Relaxed structures from a DFT study of Zr on S's site in free-standing monolayer 1T-ZrS2

They can include metastable forms and reference structures, such as a clean host or a free molecule. Learned potentials proposed many of the starting structures, and made any amorphous part.

A slab (S71Zr37, net moment 4 μB), relaxed in HSE06:
108
Lattice="22.0655 0 0 -11.0328 19.1093 0 0 0 19" pbc="T T F"
S 0 4.399 7.615
S 1.83 0.951 7.862
S 20.236 0.951 7.862
S 3.811 4.349 7.882
S 18.255 4.349 7.883
S -1.876 7.507 8.015
S 1.875 7.506 8.014
S 5.536 1.061 8.077
S 16.53 1.062 8.077
S 0 10.645 8.148
S -7.371 16.921 8.132
S 7.371 16.921 8.132
S 11.033 16.866 8.074
S 9.202 1.079 8.175
S 12.864 1.079 8.175
S 7.378 4.274 8.153
S 11.033 4.269 8.208
S 14.687 4.274 8.154
S 5.555 7.474 8.158
S 9.204 7.45 8.247
S 12.862 7.45 8.247
S 16.511 7.474 8.159
S -3.707 10.634 8.191
S 3.707 10.634 8.19
S -5.534 13.783 8.221
S -1.846 13.803 8.204
S 1.846 13.803 8.203
S 5.534 13.783 8.22
S 9.206 13.773 8.25
S -3.68 16.976 8.168
S 0 16.992 8.191
S 3.68 16.976 8.167
S 7.373 10.617 8.251
S 11.033 10.617 8.283
S 14.693 10.617 8.253
S 12.86 13.773 8.25
Zr -1.831 3.199 8.931
Zr 1.831 3.199 8.93
Zr 0 6.363 9.313
Zr 11.033 18.98 9.292
Zr 3.68 0.001 9.445
Zr 18.386 0.001 9.445
Zr -3.661 6.374 9.443
Zr 3.661 6.374 9.441
Zr 5.487 3.203 9.499
Zr 16.578 3.203 9.5
Zr 7.351 0.015 9.57
Zr 11.033 0.012 9.619
Zr 14.715 0.015 9.57
Zr 9.185 3.197 9.624
Zr 12.881 3.197 9.625
Zr 7.341 6.368 9.633
Zr 14.725 6.368 9.635
Zr -1.832 9.553 9.56
Zr 1.832 9.553 9.559
Zr -3.675 12.74 9.645
Zr 0 12.744 9.626
Zr 3.675 12.74 9.643
Zr -9.172 15.896 9.644
Zr -5.513 15.928 9.605
Zr -1.84 15.932 9.625
Zr 1.84 15.932 9.625
Zr 5.512 15.928 9.604
Zr 9.172 15.897 9.643
Zr 11.033 6.373 9.675
Zr 9.192 9.549 9.711
Zr 12.874 9.549 9.712
Zr -5.507 9.551 9.662
Zr 5.507 9.551 9.661
Zr 7.351 12.728 9.685
Zr 11.033 12.732 9.72
Zr 14.714 12.728 9.686
S 3.428 2.201 10.737
S 18.638 2.201 10.737
S -1.788 5.143 10.773
S 1.788 5.144 10.772
S 0 8.365 10.921
S -9.262 18.176 10.896
S 9.262 18.175 10.896
S 7.273 2.143 10.997
S 14.792 2.143 10.997
S 5.431 5.282 10.962
S 16.635 5.282 10.963
S -3.63 8.419 10.997
S 3.631 8.419 10.996
S -1.829 11.646 11.044
S 1.829 11.646 11.043
S -5.584 18.11 10.971
S -1.864 18.076 11.035
S 1.863 18.076 11.034
S 5.584 18.109 10.97
S 11.033 2.132 11.054
S 9.167 5.297 11.079
S 12.898 5.297 11.079
S 7.322 8.468 11.106
S 11.032 8.478 11.142
S 14.743 8.468 11.107
S -5.496 11.677 11.1
S 5.496 11.677 11.098
S 9.181 11.685 11.142
S 12.884 11.685 11.142
S -7.355 14.904 11.092
S -3.688 14.885 11.063
S 0 14.872 11.063
S 3.688 14.885 11.062
S 7.354 14.904 11.091
S 11.033 14.91 11.099
Zr 0.001 3.521 11.385

A slab (S71Zr37, charge -1, net moment 1 μB), relaxed in r2SCAN+rVV10:
108
Lattice="22.0701 0 0 -11.035 19.1132 0 0 0 19" pbc="T T F"
S 0.001 4.391 7.569
S 1.83 0.991 7.882
S 20.241 0.99 7.881
S 3.795 4.351 7.904
S 18.275 4.351 7.903
S -1.87 7.527 7.993
S 1.87 7.526 7.993
S 11.035 16.859 8.048
S 5.532 1.071 8.069
S 16.538 1.072 8.068
S 7.372 4.265 8.134
S 14.698 4.266 8.134
S 5.541 7.473 8.123
S 16.529 7.473 8.124
S 0 10.658 8.146
S -7.37 16.937 8.13
S 7.37 16.937 8.129
S 9.201 1.08 8.168
S 12.869 1.08 8.167
S 11.035 4.266 8.188
S 9.203 7.451 8.207
S 12.868 7.451 8.208
S -3.697 10.642 8.172
S 3.697 10.642 8.171
S 7.37 10.625 8.218
S 11.035 10.621 8.246
S 14.7 10.625 8.219
S -5.526 13.791 8.202
S -1.843 13.814 8.197
S 1.843 13.814 8.197
S 5.527 13.791 8.201
S 9.207 13.783 8.223
S 12.864 13.783 8.223
S -3.676 16.992 8.166
S 0 17 8.19
S 3.676 16.992 8.165
Zr -1.777 3.263 9.012
Zr 1.775 3.264 9.016
Zr 11.035 18.981 9.242
Zr 0 6.314 9.34
Zr 3.668 0.045 9.454
Zr 18.401 0.044 9.453
Zr 5.448 3.225 9.509
Zr 16.62 3.224 9.51
Zr -3.587 6.338 9.47
Zr 3.588 6.338 9.471
Zr -1.819 9.511 9.548
Zr 1.819 9.511 9.547
Zr 7.343 0.032 9.582
Zr 11.035 0.028 9.621
Zr 14.727 0.032 9.581
Zr 9.172 3.213 9.62
Zr 12.897 3.213 9.62
Zr 7.301 6.369 9.594
Zr 11.035 6.367 9.647
Zr 14.769 6.37 9.594
Zr -5.474 9.512 9.625
Zr 5.474 9.511 9.624
Zr -3.667 12.728 9.643
Zr 0 12.729 9.637
Zr 3.667 12.727 9.643
Zr -9.161 15.899 9.63
Zr -5.512 15.941 9.593
Zr -1.839 15.935 9.627
Zr 1.839 15.935 9.627
Zr 5.512 15.94 9.592
Zr 9.161 15.899 9.63
Zr 9.185 9.535 9.67
Zr 12.886 9.536 9.671
Zr -7.336 12.707 9.659
Zr 7.337 12.706 9.657
Zr 11.035 12.726 9.69
S 3.455 2.19 10.787
S 18.616 2.189 10.785
S -1.802 5.168 10.84
S 1.803 5.171 10.841
S 0 8.369 10.948
S -9.282 18.17 10.89
S 9.282 18.17 10.889
S 7.282 2.15 11.001
S 14.789 2.149 11.001
S 5.447 5.288 10.985
S 16.623 5.288 10.985
S -3.629 8.446 11.01
S 3.629 8.447 11.009
S 1.831 11.65 11.05
S -5.586 18.111 10.978
S -1.864 18.083 11.044
S 1.865 18.083 11.043
S 5.586 18.111 10.977
S 11.035 2.141 11.052
S 9.167 5.309 11.063
S 12.903 5.309 11.063
S 7.321 8.47 11.079
S 11.035 8.486 11.11
S 14.749 8.469 11.079
S -1.83 11.65 11.05
S -5.504 11.673 11.088
S 5.505 11.673 11.087
S 9.183 11.679 11.118
S 12.887 11.679 11.118
S -7.355 14.903 11.075
S -3.691 14.889 11.061
S 0 14.883 11.069
S 3.692 14.889 11.06
S 7.355 14.903 11.074
S 11.035 14.905 11.078
Zr 0.001 3.609 11.431

A slab (S71Zr37, charge -1, net moment 1 μB), relaxed in HSE06:
108
Lattice="22.0655 0 0 -11.0328 19.1093 0 0 0 19" pbc="T T F"
S 0 4.387 7.567
S 1.823 0.994 7.881
S 20.243 0.993 7.88
S 3.783 4.348 7.881
S 18.282 4.348 7.879
S 5.527 1.065 8.04
S 16.538 1.065 8.039
S -1.856 7.53 7.987
S 1.856 7.53 7.988
S 11.032 16.852 8.032
S 9.198 1.073 8.127
S 12.867 1.073 8.127
S 7.367 4.265 8.088
S 11.033 4.264 8.135
S 14.699 4.265 8.087
S 5.526 7.475 8.096
S 16.539 7.475 8.095
S 0 10.658 8.147
S -7.369 16.933 8.113
S 7.368 16.932 8.113
S -3.674 16.981 8.144
S 3.674 16.981 8.144
S 9.198 7.454 8.16
S 12.867 7.454 8.159
S -3.685 10.643 8.161
S 3.685 10.643 8.162
S 7.361 10.629 8.191
S 11.032 10.626 8.209
S 14.704 10.629 8.189
S -5.52 13.788 8.187
S -1.839 13.806 8.191
S 1.839 13.806 8.191
S 5.52 13.788 8.188
S 9.202 13.783 8.202
S 12.863 13.783 8.202
S 0 16.988 8.167
Zr -1.765 3.271 9.021
Zr 1.763 3.271 9.022
Zr 11.033 18.969 9.226
Zr 3.664 0.049 9.426
Zr 18.402 0.049 9.424
Zr -3.555 6.327 9.437
Zr 0 6.281 9.358
Zr 3.556 6.327 9.438
Zr 7.342 0.032 9.543
Zr 14.724 0.032 9.542
Zr 5.445 3.228 9.464
Zr 16.621 3.228 9.462
Zr 7.293 6.37 9.538
Zr 14.773 6.371 9.537
Zr -1.813 9.5 9.539
Zr 1.813 9.501 9.54
Zr 11.033 0.027 9.577
Zr 9.17 3.213 9.562
Zr 12.895 3.213 9.562
Zr 11.033 6.367 9.585
Zr -5.468 9.507 9.588
Zr 5.468 9.507 9.59
Zr 9.181 9.535 9.621
Zr 12.884 9.535 9.62
Zr -7.334 12.705 9.63
Zr -3.665 12.724 9.628
Zr 0 12.725 9.633
Zr 3.665 12.724 9.629
Zr 7.334 12.705 9.63
Zr -9.159 15.895 9.606
Zr -5.511 15.939 9.569
Zr -1.839 15.932 9.604
Zr 1.839 15.932 9.604
Zr 5.511 15.939 9.57
Zr 9.158 15.896 9.606
Zr 11.032 12.725 9.657
S 3.481 2.189 10.754
S 18.585 2.188 10.753
S -1.826 5.169 10.829
S 1.826 5.169 10.83
S 7.288 2.155 10.944
S 14.778 2.155 10.943
S 5.456 5.287 10.93
S 16.61 5.287 10.928
S 0 8.374 10.942
S -5.579 18.11 10.94
S 5.579 18.111 10.939
S -9.277 18.163 10.863
S 9.276 18.164 10.863
S 11.033 2.147 10.99
S 9.169 5.311 10.994
S 12.898 5.311 10.993
S -3.634 8.442 10.976
S 3.634 8.442 10.977
S 7.325 8.464 11.025
S 11.033 8.48 11.047
S 14.741 8.464 11.023
S -1.834 11.65 11.033
S 1.834 11.65 11.034
S -7.353 14.897 11.043
S -3.691 14.891 11.034
S 0 14.887 11.045
S 3.691 14.891 11.034
S 7.353 14.897 11.043
S 11.033 14.897 11.045
S -1.862 18.087 11.001
S 1.862 18.087 11.001
S -5.508 11.665 11.054
S 5.507 11.666 11.055
S 9.183 11.67 11.074
S 12.883 11.669 11.073
Zr 0 3.67 11.433

A slab (S71Zr37, charge -2), relaxed in r2SCAN+rVV10:
108
Lattice="22.0701 0 0 -11.035 19.1132 0 0 0 19" pbc="T T F"
S 1.978 0.982 7.569
S 20.142 1.087 7.87
S -0.066 4.311 7.87
S 3.802 4.301 7.867
S 11.051 16.857 7.867
S 5.601 1.031 7.994
S 18.329 4.284 8.033
S -7.288 16.933 7.994
S 16.513 1.088 8.119
S 7.394 4.246 8.093
S 5.533 7.445 8.111
S -1.882 7.454 8.119
S 1.851 7.453 8.063
S 9.193 13.784 8.11
S 12.894 13.772 8.093
S 7.344 16.969 8.063
S 9.217 1.056 8.165
S 12.867 1.063 8.192
S 11.048 4.249 8.185
S 14.71 4.259 8.19
S 9.213 7.431 8.17
S 12.879 7.43 8.206
S 16.541 7.43 8.19
S -3.683 10.624 8.192
S 0.003 10.625 8.174
S 3.686 10.62 8.169
S 7.364 10.614 8.168
S 11.045 10.605 8.17
S 14.718 10.607 8.185
S -5.502 13.789 8.164
S -1.832 13.801 8.206
S 1.843 13.802 8.202
S 5.519 13.797 8.169
S -3.648 16.972 8.155
S 0.006 16.985 8.207
S 3.674 16.984 8.174
Zr 0.117 0.05 9.045
Zr 1.854 3.06 9.044
Zr 20.198 3.204 9.279
Zr 3.607 0.041 9.374
Zr 5.412 3.122 9.446
Zr 0.042 6.316 9.441
Zr -9.195 16.052 9.446
Zr 7.425 19.105 9.441
Zr 3.666 6.27 9.478
Zr 9.276 15.991 9.477
Zr 7.291 0.016 9.558
Zr 11.016 0.002 9.643
Zr 9.123 3.169 9.595
Zr 12.842 3.185 9.629
Zr 16.549 3.169 9.593
Zr 7.32 6.32 9.557
Zr -3.665 6.382 9.593
Zr 11.013 6.369 9.629
Zr 14.712 6.372 9.645
Zr -1.826 9.541 9.601
Zr 1.855 9.522 9.595
Zr 5.523 9.519 9.607
Zr -5.533 9.584 9.629
Zr 9.192 9.559 9.611
Zr 12.864 9.577 9.628
Zr 0.002 12.737 9.641
Zr 3.7 12.73 9.628
Zr -7.379 12.813 9.594
Zr -3.69 12.757 9.642
Zr 7.393 12.756 9.607
Zr 11.061 12.801 9.556
Zr 1.844 15.929 9.641
Zr 5.555 15.931 9.596
Zr -5.565 15.977 9.558
Zr 3.699 19.11 9.601
Zr -1.862 15.941 9.652
S 1.791 5.09 10.799
S 9.361 18.202 10.8
S 18.538 2.136 10.899
S 3.539 2.181 10.851
S -1.777 5.176 10.898
S -9.315 18.144 10.852
S 7.289 2.123 11.004
S 5.467 5.263 10.96
S 9.156 5.296 11.043
S 16.587 5.289 11.046
S 0.015 8.405 10.982
S 3.669 8.409 10.992
S 7.349 8.467 11.034
S 5.538 11.669 11.046
S 9.216 11.701 11.034
S 12.865 11.722 11.043
S -7.389 14.925 11.003
S 7.427 14.917 10.992
S 11.049 14.933 10.959
S -5.628 18.115 10.965
S 5.603 18.083 10.982
S 11.022 2.129 11.067
S 14.753 2.12 11.054
S 12.869 5.304 11.081
S -3.656 8.462 11.054
S 11.03 8.498 11.074
S 14.716 8.502 11.081
S 1.853 11.645 11.055
S -5.529 11.689 11.066
S -1.836 11.657 11.067
S -3.709 14.886 11.058
S 0.01 14.86 11.083
S 3.716 14.871 11.055
S -1.872 18.068 11.058
S 1.861 18.06 11.068
Zr 1.288 1.38 11.431

A slab (S71Zr37, charge -2, net moment 2 μB), relaxed in r2SCAN+rVV10:
108
Lattice="22.0701 0 0 -11.035 19.1132 0 0 0 19" pbc="T T F"
S 1.968 0.988 7.576
S 20.172 1.109 7.894
S -0.07 4.274 7.894
S 3.832 4.299 7.919
S 11.067 16.831 7.918
S 5.62 1.038 8.021
S -7.284 16.913 8.019
S 16.514 1.095 8.145
S 18.284 4.309 8.066
S -1.887 7.45 8.143
S 1.857 7.442 8.087
S 7.358 16.971 8.088
S 9.231 1.064 8.207
S 12.869 1.074 8.233
S 7.409 4.246 8.155
S 14.7 4.266 8.248
S 5.544 7.437 8.159
S 9.219 7.428 8.24
S 16.529 7.435 8.247
S -3.692 10.617 8.231
S 0.004 10.619 8.186
S 3.699 10.614 8.189
S 7.376 10.608 8.215
S 11.05 10.601 8.239
S -5.502 13.774 8.205
S -1.83 13.796 8.228
S 1.851 13.798 8.211
S 5.532 13.789 8.189
S 9.205 13.779 8.158
S 12.902 13.759 8.153
S -3.638 16.967 8.181
S 0.012 16.987 8.229
S 3.681 16.986 8.188
S 11.051 4.253 8.256
S 12.879 7.43 8.28
S 14.717 10.601 8.254
Zr 0.093 0.015 9.016
Zr 1.873 3.097 9.018
Zr 20.115 3.253 9.272
Zr 3.627 0.03 9.365
Zr 5.442 3.119 9.493
Zr 0.023 6.346 9.469
Zr 3.672 6.296 9.53
Zr -9.176 16.027 9.49
Zr 9.257 15.97 9.53
Zr 7.389 19.106 9.471
Zr 7.317 0 9.583
Zr 16.512 3.172 9.65
Zr 7.329 6.322 9.623
Zr -3.687 6.413 9.649
Zr 1.848 9.535 9.599
Zr 5.523 9.526 9.644
Zr -1.828 9.552 9.625
Zr 3.691 12.735 9.642
Zr 7.386 12.752 9.644
Zr 11.064 12.791 9.622
Zr 5.54 15.931 9.6
Zr -5.537 15.963 9.581
Zr 3.688 19.106 9.628
Zr 9.145 3.166 9.661
Zr 12.846 3.179 9.702
Zr 11.022 6.366 9.707
Zr 14.714 6.371 9.729
Zr -5.526 9.584 9.699
Zr 9.194 9.557 9.677
Zr 12.872 9.57 9.706
Zr 0.007 12.737 9.659
Zr -7.365 12.797 9.659
Zr -3.673 12.752 9.685
Zr -1.838 15.928 9.681
Zr 1.847 15.925 9.661
Zr -0.005 19.105 9.687
S 1.782 5.079 10.8
S 9.368 18.216 10.799
S 18.537 2.137 10.919
S 3.531 2.168 10.854
S -1.778 5.178 10.918
S -9.309 18.157 10.852
S 7.285 2.107 11.039
S 5.46 5.259 11.008
S 0.017 8.404 11.008
S 3.661 8.416 11.023
S -7.378 14.936 11.037
S 7.417 14.921 11.023
S 11.051 14.941 11.007
S -5.631 18.116 10.976
S 5.605 18.082 11.01
S 11.019 2.119 11.13
S 14.746 2.11 11.115
S 9.154 5.292 11.113
S 16.585 5.291 11.116
S -3.65 8.474 11.113
S 7.34 8.471 11.09
S 11.026 8.501 11.145
S 1.853 11.642 11.077
S -5.522 11.697 11.128
S -1.828 11.658 11.105
S 5.531 11.673 11.077
S 9.209 11.707 11.09
S 12.868 11.725 11.111
S -3.705 14.89 11.091
S 0.013 14.858 11.112
S 3.719 14.873 11.077
S -1.874 18.062 11.093
S 1.865 18.052 11.107
S 12.865 5.301 11.159
S 14.716 8.508 11.158
Zr 1.27 1.39 11.424

A slab (S71Zr37, charge -2), relaxed in r2SCAN+rVV10:
108
Lattice="22.0701 0 0 -11.035 19.1132 0 0 0 19" pbc="T T F"
S 20.064 1.066 7.839
S -0.086 4.391 7.839
S 3.96 4.45 7.871
S 11.002 16.646 7.87
S 5.555 1.019 8.133
S 16.466 1.087 8.111
S 18.344 4.276 8.094
S -1.903 7.497 8.111
S 1.878 7.521 8.081
S 7.301 16.914 8.08
S -7.3 16.981 8.132
S 9.206 1.065 8.226
S 12.849 1.071 8.237
S 7.443 4.271 8.169
S 14.704 4.251 8.231
S 9.238 7.444 8.241
S 12.89 7.425 8.246
S 16.546 7.44 8.231
S 5.598 7.513 8.152
S -3.698 10.637 8.236
S 3.709 10.645 8.211
S 7.376 10.608 8.23
S 11.047 10.578 8.241
S -0.017 10.657 8.194
S 9.168 13.697 8.151
S 12.897 13.719 8.168
S -5.514 13.796 8.225
S 1.828 13.812 8.219
S 5.511 13.767 8.211
S -3.671 16.987 8.236
S 3.637 16.987 8.194
S 1.745 1.118 8.343
S 11.057 4.255 8.251
S 14.719 10.598 8.25
S -1.852 13.818 8.254
S -0.017 16.996 8.254
Zr 1.956 3.535 8.976
Zr 10.792 18.84 8.975
Zr -1.816 3.173 9.323
Zr -0.003 6.453 9.443
Zr 7.285 19.076 9.443
Zr 5.494 3.174 9.505
Zr 3.762 6.463 9.539
Zr 9.159 15.811 9.538
Zr -9.197 15.955 9.505
Zr 7.353 0.016 9.647
Zr 14.693 0.001 9.644
Zr 16.57 3.18 9.622
Zr -3.664 6.36 9.622
Zr 7.379 6.358 9.64
Zr -1.849 9.576 9.644
Zr 1.847 9.586 9.586
Zr 11.059 12.731 9.64
Zr -5.532 15.924 9.647
Zr 5.497 15.908 9.586
Zr -7.309 19.087 9.642
Zr 11.028 0.007 9.704
Zr 9.176 3.191 9.68
Zr 12.874 3.19 9.696
Zr 11.049 6.367 9.702
Zr 14.728 6.363 9.687
Zr 9.219 9.545 9.706
Zr 12.886 9.548 9.701
Zr 5.55 9.577 9.688
Zr 16.549 9.556 9.696
Zr -3.688 12.747 9.703
Zr 3.67 12.748 9.67
Zr 7.357 12.706 9.688
Zr -0.007 12.754 9.678
Zr 14.699 12.758 9.679
Zr -1.85 15.935 9.701
Zr 1.827 15.929 9.678
S 3.541 2.316 10.842
S 1.81 5.22 10.815
S -9.43 18.076 10.842
S 9.259 18.123 10.814
Zr 1.225 1.417 10.947
S 18.556 2.084 10.89
S -1.723 5.189 10.89
S 5.493 5.318 11.005
S 0.023 8.445 11.009
S 11.016 14.885 11.004
S 5.574 18.058 11.009
S 11.043 2.127 11.134
S 14.767 2.114 11.1
S 7.299 2.151 11.07
S 9.185 5.308 11.14
S 12.902 5.299 11.145
S 16.613 5.275 11.104
S -3.642 8.454 11.1
S 3.658 8.477 11.065
S 7.361 8.482 11.12
S 14.737 8.478 11.144
S -5.515 11.674 11.133
S -1.832 11.664 11.135
S 1.839 11.66 11.095
S 5.511 11.686 11.145
S 9.21 11.685 11.12
S 12.87 11.692 11.139
S -7.408 14.904 11.069
S -3.701 14.877 11.129
S -0.002 14.868 11.139
S 3.697 14.878 11.096
S 7.364 14.895 11.065
S -5.558 18.076 11.135
S -1.86 18.066 11.13
S 1.858 18.055 11.136
S 11.049 8.488 11.161

A slab (S71Zr37, charge -2), relaxed in HSE06:
108
Lattice="22.0655 0 0 -11.0328 19.1093 0 0 0 19" pbc="T T F"
S 1.982 0.979 7.576
S 3.79 4.293 7.841
S 11.049 16.866 7.84
S 20.144 1.086 7.855
S -0.062 4.306 7.855
S 5.596 1.017 7.98
S 18.339 4.275 8.017
S 1.848 7.449 8.025
S -7.277 16.94 7.98
S 7.344 16.969 8.024
S 9.21 1.047 8.139
S 16.512 1.088 8.087
S 7.383 4.232 8.058
S 11.045 4.24 8.146
S -1.88 7.45 8.087
S 5.531 7.438 8.06
S 9.211 7.426 8.117
S -0.001 10.623 8.137
S 3.683 10.618 8.119
S 7.362 10.612 8.112
S 11.047 10.604 8.117
S 14.722 10.609 8.146
S -5.495 13.794 8.139
S 5.518 13.796 8.119
S 9.195 13.784 8.059
S 12.899 13.784 8.058
S -3.649 16.97 8.141
S 3.671 16.983 8.136
S 12.864 1.06 8.161
S 14.712 4.254 8.154
S 12.881 7.426 8.157
S 16.544 7.426 8.154
S -3.68 10.624 8.161
S -1.835 13.803 8.179
S 1.839 13.801 8.16
S 0.001 16.982 8.179
Zr 0.133 0.056 9.054
Zr 1.857 3.042 9.055
Zr 20.217 3.19 9.267
Zr 3.588 0.052 9.397
Zr 5.372 3.095 9.412
Zr 0.046 6.306 9.401
Zr 3.667 6.261 9.427
Zr 9.283 15.99 9.426
Zr -9.188 16.094 9.412
Zr 7.433 19.103 9.399
Zr 7.277 0.018 9.536
Zr 9.111 3.165 9.547
Zr 7.313 6.306 9.495
Zr 1.856 9.518 9.544
Zr 5.524 9.515 9.546
Zr 9.191 9.557 9.546
Zr -7.379 12.821 9.547
Zr 7.394 12.754 9.545
Zr 11.066 12.809 9.495
Zr 5.557 15.928 9.544
Zr -5.572 15.983 9.535
Zr 11.011 0.003 9.609
Zr 12.841 3.183 9.585
Zr 16.554 3.167 9.55
Zr -3.659 6.374 9.551
Zr 11.009 6.365 9.567
Zr 14.711 6.369 9.594
Zr -1.824 9.537 9.561
Zr -5.53 9.582 9.584
Zr 12.864 9.578 9.568
Zr 0.001 12.735 9.596
Zr 3.701 12.726 9.571
Zr -3.69 12.757 9.61
Zr -1.865 15.939 9.624
Zr 1.844 15.926 9.596
Zr 3.7 19.105 9.561
S 3.542 2.195 10.837
S 1.801 5.115 10.764
S -9.324 18.129 10.837
S 9.341 18.177 10.763
S 18.53 2.128 10.862
S -1.773 5.182 10.862
S 5.467 5.269 10.902
S 0.019 8.408 10.929
S 3.675 8.412 10.927
S 7.424 14.905 10.926
S 11.042 14.925 10.902
S 5.6 18.073 10.929
S 7.29 2.127 10.96
S 11.02 2.134 11.017
S 14.75 2.12 11.002
S 9.154 5.299 10.979
S 12.865 5.306 11.021
S 16.583 5.288 10.996
S -3.655 8.46 11.002
S 7.351 8.465 10.961
S 11.027 8.496 11.001
S 14.709 8.5 11.021
S 1.859 11.642 10.995
S -5.532 11.684 11.017
S -1.83 11.652 11.019
S 5.54 11.664 10.976
S 9.216 11.696 10.961
S 12.859 11.716 10.979
S -7.391 14.918 10.96
S -3.704 14.877 11.022
S 0.017 14.853 11.035
S 3.719 14.864 10.995
S -5.611 18.102 10.954
S -1.864 18.064 11.022
S 1.865 18.053 11.019
Zr 1.327 1.357 11.424

A slab (S71Zr37), relaxed in r2SCAN+rVV10:
108
Lattice="22.0701 0 0 -11.035 19.1132 0 0 0 19" pbc="T T F"
S 14.547 4.36 7.428
S 7.37 16.789 7.427
S 16.592 1.085 7.509
S 0.135 4.325 7.523
S 1.873 1.095 7.64
S 12.838 1.084 7.584
S 11.004 4.262 7.642
S -1.794 7.446 7.641
S 12.857 7.448 7.64
S 16.568 7.435 7.621
S 11.028 10.614 7.646
S 14.72 10.621 7.646
S 5.514 13.769 7.642
S 9.2 13.78 7.639
S 12.88 13.807 7.645
S 3.679 16.946 7.585
S -0.014 16.981 7.633
S 11.045 17.001 7.619
S 5.517 1.077 7.692
S 9.175 1.072 7.664
S 20.193 1.181 7.664
S 3.708 4.243 7.663
S 18.477 4.156 7.665
S 7.346 4.25 7.672
S 5.519 7.434 7.662
S 9.188 7.436 7.669
S 1.851 7.461 7.663
S -3.648 10.62 7.657
S 0.012 10.61 7.693
S 3.676 10.608 7.672
S 7.356 10.609 7.669
S -5.496 13.816 7.664
S -1.832 13.8 7.679
S 1.838 13.78 7.665
S -7.34 17.014 7.656
S -3.678 16.998 7.679
Zr 16.31 3.351 8.648
Zr 7.379 18.821 8.647
Zr 14.714 0 8.934
Zr 0.008 0.081 9.028
Zr -1.515 3.371 8.986
Zr -3.603 6.337 9.031
Zr 3.643 0.043 9.105
Zr 7.333 0.007 9.128
Zr 5.475 3.21 9.133
Zr 9.14 3.197 9.111
Zr 12.771 3.189 9.077
Zr 3.627 6.341 9.1
Zr 7.31 6.37 9.116
Zr 11.007 6.386 9.109
Zr 14.703 6.467 9.077
Zr -5.469 9.547 9.057
Zr -1.819 9.504 9.107
Zr 1.839 9.508 9.133
Zr 5.494 9.517 9.116
Zr 9.176 9.545 9.11
Zr 12.872 9.582 9.072
Zr -3.67 12.73 9.12
Zr -0.006 12.718 9.128
Zr 3.661 12.688 9.111
Zr 7.356 12.71 9.109
Zr 11.056 12.727 9.072
Zr -7.338 12.752 9.07
Zr 5.469 15.836 9.077
Zr -5.524 15.941 9.12
Zr -1.855 15.918 9.114
Zr 1.819 15.919 9.052
Zr 9.274 15.87 9.075
Zr -9.179 15.974 9.055
Zr -0.017 19.1 9.051
Zr 1.843 3.247 9.184
Zr 0.056 6.344 9.184
S 14.827 2.178 10.322
S 5.621 18.122 10.322
S 16.521 5.18 10.367
S 9.069 18.089 10.366
S 11.056 2.112 10.526
S 12.889 5.3 10.495
S -3.69 8.467 10.525
S 11.049 8.505 10.538
S 14.726 8.496 10.525
S -5.52 11.669 10.527
S 9.212 11.687 10.538
S 12.882 11.685 10.526
S -7.368 14.869 10.526
S 0.021 14.886 10.536
S 3.679 14.89 10.527
S 7.357 14.883 10.495
S 11.043 14.876 10.524
S -9.225 18.055 10.523
S -1.811 18.059 10.536
S 1.9 18.086 10.452
S -0.013 2.02 10.628
S 3.675 2.128 10.611
S 7.366 2.126 10.569
S -1.934 5.349 10.627
S 5.538 5.313 10.58
S 9.202 5.309 10.55
S 0.003 8.489 10.612
S 3.692 8.51 10.58
S 7.358 8.495 10.562
S -1.84 11.669 10.557
S 1.846 11.688 10.57
S 5.52 11.686 10.551
S -3.675 14.867 10.556
S -5.528 18.056 10.556
S 1.966 5.382 10.7
Zr 0.014 4.255 11.573
